Relaxed structures from a DFT study of Ti(NH3)Cl2 adsorbed on N/Ti-terminated TiN(100)

They can include metastable forms and reference structures, such as a clean host or a free molecule. Learned potentials proposed many of the starting structures, and made any amorphous part.

A slab (Cl2H3N49Ti49), relaxed in rev-vdW-DF2 with the first 48 atoms held:
103
Lattice="10.7848 0 0 -4.148 9.9552 0 0 0 25" pbc="T T F"
N 0.01 0 6
Ti 2.084 0.415 6
N 4.158 0.83 6
Ti 6.232 1.244 6
N 8.306 1.659 6
Ti -0.405 2.074 6
N 1.669 2.489 6
Ti 3.743 2.904 6
N 5.817 3.318 6
Ti 7.891 3.733 6
N -0.82 4.148 6
Ti 1.254 4.563 6
N 3.328 4.978 6
Ti 5.402 5.392 6
N 7.476 5.807 6
Ti -1.234 6.222 6
N 0.84 6.637 6
Ti 2.914 7.052 6
N 4.988 7.466 6
Ti 7.062 7.881 6
N -1.649 8.296 6
Ti 0.425 8.711 6
N 2.499 9.126 6
Ti 4.573 9.54 6
Ti 0.01 0 8.115
N 2.084 0.415 8.115
Ti 4.158 0.83 8.115
N 6.232 1.244 8.115
Ti 8.306 1.659 8.115
N -0.405 2.074 8.115
Ti 1.669 2.489 8.115
N 3.743 2.904 8.115
Ti 5.817 3.318 8.115
N 7.891 3.733 8.115
Ti -0.82 4.148 8.115
N 1.254 4.563 8.115
Ti 3.328 4.978 8.115
N 5.402 5.392 8.115
Ti 7.476 5.807 8.115
N -1.234 6.222 8.115
Ti 0.84 6.637 8.115
N 2.914 7.052 8.115
Ti 4.988 7.466 8.115
N 7.062 7.881 8.115
Ti -1.649 8.296 8.115
N 0.425 8.711 8.115
Ti 2.499 9.126 8.115
N 4.573 9.54 8.115
Ti 2.08 0.417 10.21
N 4.159 0.829 10.241
Ti 6.246 1.266 10.231
N 8.305 1.665 10.25
Ti -0.429 2.083 10.225
N 1.667 2.487 10.239
Ti 3.753 2.908 10.215
N 5.821 3.319 10.25
Ti 1.247 4.561 10.219
N 3.33 4.979 10.242
Ti 5.425 5.372 10.231
N 7.475 5.801 10.25
Ti -1.251 6.211 10.223
N 0.839 6.637 10.238
Ti 2.917 7.047 10.21
N 4.987 7.465 10.239
Ti 7.064 7.861 10.221
N -1.649 8.296 10.238
Ti 0.425 8.71 10.21
N 2.498 9.126 10.238
Ti 4.57 9.563 10.221
N -4.138 9.954 10.239
N -0.825 4.147 10.258
Ti 7.886 3.732 10.355
Ti 4.151 0.808 12.23
Ti 1.674 2.474 12.23
Ti 3.313 4.992 12.233
Ti 0.842 6.656 12.229
Ti 4.973 7.469 12.224
Ti -1.637 8.305 12.227
Ti 2.487 9.12 12.227
Ti -4.122 9.948 12.224
Ti 8.332 1.588 12.329
Ti 5.724 3.298 12.311
Ti -0.738 4.168 12.277
Ti 7.473 5.884 12.329
N 4.577 9.514 12.35
N 2.084 0.414 12.38
N 6.213 1.219 12.363
N -0.384 2.07 12.361
N 3.727 2.898 12.4
N 7.886 3.733 12.443
N 1.26 4.566 12.391
N 5.377 5.406 12.363
N -1.216 6.237 12.361
N 2.911 7.053 12.379
N 7.058 7.907 12.351
N 0.425 8.711 12.383
Ti 7.596 3.675 14.356
Cl 8.378 1.534 14.93
Cl 7.495 5.952 14.929
H 5.723 2.459 16.027
H 5.403 4.085 16.029
N 6.151 3.388 16.073
H 6.604 3.476 16.993

A slab (Cl2H3N49Ti49), relaxed in rev-vdW-DF2 with the first 48 atoms held:
103
Lattice="10.7848 0 0 -4.148 9.9552 0 0 0 25" pbc="T T F"
N 0.01 0 6
Ti 2.084 0.415 6
N 4.158 0.83 6
Ti 6.232 1.244 6
N 8.306 1.659 6
Ti -0.405 2.074 6
N 1.669 2.489 6
Ti 3.743 2.904 6
N 5.817 3.318 6
Ti 7.891 3.733 6
N -0.82 4.148 6
Ti 1.254 4.563 6
N 3.328 4.978 6
Ti 5.402 5.392 6
N 7.476 5.807 6
Ti -1.234 6.222 6
N 0.84 6.637 6
Ti 2.914 7.052 6
N 4.988 7.466 6
Ti 7.062 7.881 6
N -1.649 8.296 6
Ti 0.425 8.711 6
N 2.499 9.126 6
Ti 4.573 9.54 6
Ti 0.01 0 8.115
N 2.084 0.415 8.115
Ti 4.158 0.83 8.115
N 6.232 1.244 8.115
Ti 8.306 1.659 8.115
N -0.405 2.074 8.115
Ti 1.669 2.489 8.115
N 3.743 2.904 8.115
Ti 5.817 3.318 8.115
N 7.891 3.733 8.115
Ti -0.82 4.148 8.115
N 1.254 4.563 8.115
Ti 3.328 4.978 8.115
N 5.402 5.392 8.115
Ti 7.476 5.807 8.115
N -1.234 6.222 8.115
Ti 0.84 6.637 8.115
N 2.914 7.052 8.115
Ti 4.988 7.466 8.115
N 7.062 7.881 8.115
Ti -1.649 8.296 8.115
N 0.425 8.711 8.115
Ti 2.499 9.126 8.115
N 4.573 9.54 8.115
Ti 2.066 0.434 10.225
N 4.159 0.83 10.239
Ti 6.252 1.25 10.222
Ti 3.722 2.898 10.221
N 5.818 3.319 10.24
Ti 7.918 3.719 10.231
N -0.819 4.144 10.249
Ti 1.24 4.542 10.231
N 3.327 4.978 10.238
Ti 5.407 5.391 10.21
N 7.475 5.806 10.242
Ti -1.235 6.212 10.214
N 0.84 6.636 10.241
Ti 2.914 7.052 10.21
N 4.987 7.467 10.238
Ti 7.061 7.889 10.219
N -1.649 8.299 10.239
Ti 0.421 8.713 10.21
N 2.498 9.125 10.238
Ti 4.576 9.56 10.223
N 0.009 0.005 10.258
N 8.311 1.663 10.25
N 1.664 2.487 10.25
Ti -0.406 2.08 10.355
Ti 4.171 0.818 12.225
Ti 5.809 3.331 12.225
Ti 3.329 4.99 12.228
Ti 7.457 5.816 12.233
Ti 0.856 6.652 12.23
Ti 4.971 7.457 12.229
Ti -1.633 8.298 12.23
Ti 2.495 9.111 12.227
Ti 8.234 1.632 12.329
Ti 1.745 2.492 12.329
Ti -0.837 4.242 12.31
Ti 6.66 9.871 12.276
N 2.095 0.397 12.361
N 6.207 1.238 12.352
N -0.407 2.079 12.443
N 3.769 2.91 12.35
N 7.869 3.752 12.363
N 1.27 4.59 12.363
N 5.4 5.394 12.379
N -1.236 6.239 12.4
N 2.913 7.052 12.384
N 7.06 7.875 12.391
N 0.426 8.711 12.38
N 4.566 9.517 12.361
Ti -0.467 2.375 14.355
Cl 8.181 1.585 14.932
Cl 1.809 2.474 14.933
N -0.767 3.847 16.044
H -1.697 4.27 15.981
H -0.073 4.597 15.987
H -0.683 3.415 16.974

A slab (Cl2H3N49Ti49), relaxed in rev-vdW-DF2 with the first 48 atoms held:
103
Lattice="10.7848 0 0 -4.148 9.9552 0 0 0 25" pbc="T T F"
N 0.01 0 6
Ti 2.084 0.415 6
N 4.158 0.83 6
Ti 6.232 1.244 6
N 8.306 1.659 6
Ti -0.405 2.074 6
N 1.669 2.489 6
Ti 3.743 2.904 6
N 5.817 3.318 6
Ti 7.891 3.733 6
N -0.82 4.148 6
Ti 1.254 4.563 6
N 3.328 4.978 6
Ti 5.402 5.392 6
N 7.476 5.807 6
Ti -1.234 6.222 6
N 0.84 6.637 6
Ti 2.914 7.052 6
N 4.988 7.466 6
Ti 7.062 7.881 6
N -1.649 8.296 6
Ti 0.425 8.711 6
N 2.499 9.126 6
Ti 4.573 9.54 6
Ti 0.01 0 8.115
N 2.084 0.415 8.115
Ti 4.158 0.83 8.115
N 6.232 1.244 8.115
Ti 8.306 1.659 8.115
N -0.405 2.074 8.115
Ti 1.669 2.489 8.115
N 3.743 2.904 8.115
Ti 5.817 3.318 8.115
N 7.891 3.733 8.115
Ti -0.82 4.148 8.115
N 1.254 4.563 8.115
Ti 3.328 4.978 8.115
N 5.402 5.392 8.115
Ti 7.476 5.807 8.115
N -1.234 6.222 8.115
Ti 0.84 6.637 8.115
N 2.914 7.052 8.115
Ti 4.988 7.466 8.115
N 7.062 7.881 8.115
Ti -1.649 8.296 8.115
N 0.425 8.711 8.115
Ti 2.499 9.126 8.115
N 4.573 9.54 8.115
N 0.01 -0.001 10.237
Ti 2.082 0.435 10.221
N 4.159 0.831 10.239
Ti 6.229 1.248 10.21
N 8.307 1.659 10.238
Ti -0.388 2.085 10.223
N 1.671 2.494 10.25
Ti 3.72 2.923 10.231
N 5.816 3.317 10.242
Ti 7.899 3.735 10.219
N 3.325 4.977 10.249
Ti 5.393 5.388 10.215
N 7.479 5.809 10.239
Ti -1.21 6.213 10.225
N 0.84 6.631 10.25
Ti 2.899 7.03 10.231
N 4.987 7.467 10.241
Ti 7.065 7.879 10.21
N -1.649 8.297 10.239
Ti 0.428 8.688 10.221
N 2.499 9.125 10.238
Ti 4.573 9.542 10.21
N -0.814 4.149 10.257
Ti 1.26 4.564 10.355
Ti 4.173 0.827 12.225
Ti 8.304 1.64 12.228
Ti 5.833 3.304 12.232
Ti 7.472 5.822 12.23
Ti 4.995 7.488 12.23
Ti -1.665 8.304 12.225
Ti 2.51 9.131 12.227
Ti 6.635 9.946 12.227
Ti 1.672 2.412 12.329
Ti -0.902 4.128 12.276
Ti 3.422 4.998 12.31
Ti 0.813 6.708 12.329
N 2.088 0.389 12.352
N 6.235 1.243 12.379
N -0.423 2.059 12.362
N 3.769 2.89 12.363
N 7.886 3.729 12.391
N 1.26 4.563 12.443
N 5.419 5.398 12.4
N -1.255 6.225 12.361
N 2.933 7.077 12.363
N 7.061 7.882 12.38
N 0.421 8.737 12.35
N 4.573 9.54 12.383
Ti 1.555 4.622 14.355
Cl 1.652 2.345 14.931
Cl 0.772 6.761 14.931
H 3.781 4.225 15.98
N 3.025 4.912 16.049
H 3.44 5.846 16.002
H 2.593 4.808 16.977

A slab (Cl2H3N49Ti49), relaxed in rev-vdW-DF2 with the first 48 atoms held:
103
Lattice="10.7848 0 0 -4.148 9.9552 0 0 0 25" pbc="T T F"
N 0.01 0 6
Ti 2.084 0.415 6
N 4.158 0.83 6
Ti 6.232 1.244 6
N 8.306 1.659 6
Ti -0.405 2.074 6
N 1.669 2.489 6
Ti 3.743 2.904 6
N 5.817 3.318 6
Ti 7.891 3.733 6
N -0.82 4.148 6
Ti 1.254 4.563 6
N 3.328 4.978 6
Ti 5.402 5.392 6
N 7.476 5.807 6
Ti -1.234 6.222 6
N 0.84 6.637 6
Ti 2.914 7.052 6
N 4.988 7.466 6
Ti 7.062 7.881 6
N -1.649 8.296 6
Ti 0.425 8.711 6
N 2.499 9.126 6
Ti 4.573 9.54 6
Ti 0.01 0 8.115
N 2.084 0.415 8.115
Ti 4.158 0.83 8.115
N 6.232 1.244 8.115
Ti 8.306 1.659 8.115
N -0.405 2.074 8.115
Ti 1.669 2.489 8.115
N 3.743 2.904 8.115
Ti 5.817 3.318 8.115
N 7.891 3.733 8.115
Ti -0.82 4.148 8.115
N 1.254 4.563 8.115
Ti 3.328 4.978 8.115
N 5.402 5.392 8.115
Ti 7.476 5.807 8.115
N -1.234 6.222 8.115
Ti 0.84 6.637 8.115
N 2.914 7.052 8.115
Ti 4.988 7.466 8.115
N 7.062 7.881 8.115
Ti -1.649 8.296 8.115
N 0.425 8.711 8.115
Ti 2.499 9.126 8.115
N 4.573 9.54 8.115
N 0.009 0 10.238
Ti 2.089 0.413 10.21
N 4.157 0.828 10.242
Ti 6.231 1.234 10.215
N 8.307 1.659 10.241
Ti -0.404 2.075 10.21
N 1.668 2.49 10.238
Ti 3.742 2.911 10.219
N 5.818 3.321 10.239
Ti 7.888 3.736 10.21
N -0.82 4.148 10.237
Ti 1.258 4.582 10.223
Ti 5.385 5.411 10.225
N 7.477 5.808 10.239
Ti -1.215 6.228 10.221
N 0.844 6.64 10.25
N 4.982 7.465 10.25
Ti 7.04 7.875 10.221
N -1.649 8.297 10.239
Ti 0.452 8.697 10.231
N 2.5 9.122 10.249
Ti 4.558 9.519 10.231
N 3.327 4.983 10.258
Ti 2.913 7.057 10.355
Ti 0.011 0.013 12.227
Ti 4.139 0.839 12.232
Ti 8.323 1.674 12.23
Ti 1.653 2.479 12.228
Ti 5.833 3.32 12.23
Ti -0.823 4.134 12.227
Ti 7.489 5.796 12.225
Ti -1.658 8.309 12.225
Ti 3.341 4.894 12.276
Ti 0.767 6.61 12.329
Ti 5.063 7.469 12.329
Ti 2.482 9.22 12.31
N 2.082 0.417 12.379
N 6.231 1.262 12.4
N -0.405 2.074 12.383
N 3.742 2.897 12.391
N 7.892 3.733 12.38
N 1.247 4.54 12.362
N 5.414 5.375 12.361
N -1.26 6.215 12.352
N 2.912 7.057 12.443
N 7.087 7.888 12.35
N 0.403 8.73 12.363
N 4.589 9.568 12.363
Ti 2.852 7.351 14.355
Cl 0.714 6.565 14.93
Cl 5.129 7.452 14.931
H 1.627 9.248 15.983
H 3.255 9.559 16.009
N 2.553 8.816 16.052
H 2.621 8.374 16.979
